Relaxed structures from a DFT study of the reaction Ge (adatom) + Ga (top layer) → Ge (top layer) + Ga (adatom) (an adatom's exchange into the top layer) on clean GaN(10-10)

They can include metastable forms and reference structures, such as a clean host or a free molecule. Learned potentials proposed many of the starting structures, and made any amorphous part.

A slab (Ga48GeH16N48), relaxed in r2SCAN+rVV10 with the first 48 atoms held:
113
Lattice="12.7076 0 0 0 10.3482 0 0 0 22.5" pbc="T T F"
H 0 4.658 6
H 3.177 4.658 6
H 6.354 4.658 6
H 9.531 4.658 6
H 0 9.832 6
H 3.177 9.832 6
H 6.354 9.832 6
H 9.531 9.832 6
H 0 2.281 6.529
H 3.177 2.281 6.529
H 6.354 2.281 6.529
H 9.531 2.281 6.529
H 0 7.455 6.529
H 3.177 7.455 6.529
H 6.354 7.455 6.529
H 9.531 7.455 6.529
Ga 0 0 7.483
Ga 3.177 0 7.483
Ga 6.354 0 7.483
Ga 9.531 0 7.483
N 0 1.949 7.483
N 3.177 1.949 7.483
N 6.354 1.949 7.483
N 9.531 1.949 7.483
Ga 0 5.174 7.483
Ga 3.177 5.174 7.483
Ga 6.354 5.174 7.483
Ga 9.531 5.174 7.483
N 0 7.123 7.483
N 3.177 7.123 7.483
N 6.354 7.123 7.483
N 9.531 7.123 7.483
Ga 1.589 2.587 8.4
Ga 4.765 2.587 8.4
Ga 7.942 2.587 8.4
Ga 11.119 2.587 8.4
N 1.589 4.536 8.4
N 4.765 4.536 8.4
N 7.942 4.536 8.4
N 11.119 4.536 8.4
Ga 1.589 7.761 8.4
Ga 4.765 7.761 8.4
Ga 7.942 7.761 8.4
Ga 11.119 7.761 8.4
N 1.589 9.71 8.4
N 4.765 9.71 8.4
N 7.942 9.71 8.4
N 11.119 9.71 8.4
N 1.602 1.928 10.224
N 4.765 1.923 10.214
N 7.929 1.928 10.224
N 11.119 1.923 10.222
Ga 1.587 5.127 10.244
Ga 4.765 5.13 10.241
Ga 7.943 5.127 10.244
Ga 11.119 5.129 10.247
N 1.587 7.097 10.221
N 4.765 7.098 10.218
N 7.944 7.097 10.221
N 11.119 7.098 10.222
Ga 1.588 10.317 10.243
Ga 4.765 10.318 10.234
Ga 7.943 10.317 10.243
Ga 11.119 10.308 10.249
Ga 0.007 2.582 11.106
Ga 3.206 2.595 11.143
Ga 6.324 2.595 11.143
Ga 9.524 2.582 11.107
N 3.176 4.53 11.15
N 6.354 4.53 11.15
Ga 3.176 7.746 11.102
Ga 6.354 7.746 11.102
Ga 0 7.761 11.107
Ga 9.531 7.761 11.107
N 0 4.52 11.162
N 9.531 4.52 11.162
N 0.004 9.697 11.169
N 3.188 9.687 11.164
N 6.343 9.687 11.164
N 9.526 9.697 11.169
N 0.001 1.9 13.001
N 3.21 1.929 12.993
N 6.321 1.929 12.993
N 9.53 1.9 13
N 0.004 7.077 12.998
N 3.187 7.062 13.003
N 6.344 7.062 13.003
N 9.527 7.077 12.998
Ga 3.151 10.346 13.031
Ga 6.38 10.346 13.031
Ga 0.005 5.125 13.085
Ga 3.201 5.08 13.074
Ga 6.33 5.08 13.074
Ga 9.525 5.125 13.085
Ga 0.001 10.305 13.096
Ga 9.529 10.305 13.096
Ga 1.604 2.716 13.625
Ga 7.927 2.716 13.625
Ga 11.119 2.725 13.635
Ga 1.594 7.889 13.633
Ga 4.765 7.873 13.622
Ga 7.936 7.889 13.633
Ga 11.119 7.891 13.637
N 4.765 4.399 13.83
N 1.594 4.509 13.881
N 7.936 4.509 13.881
N 11.119 4.516 13.887
N 1.608 9.685 13.894
N 4.765 9.7 13.933
N 7.923 9.685 13.894
N 11.119 9.682 13.897
Ge 4.765 2.577 14.167
Ga 4.765 0.209 15.845
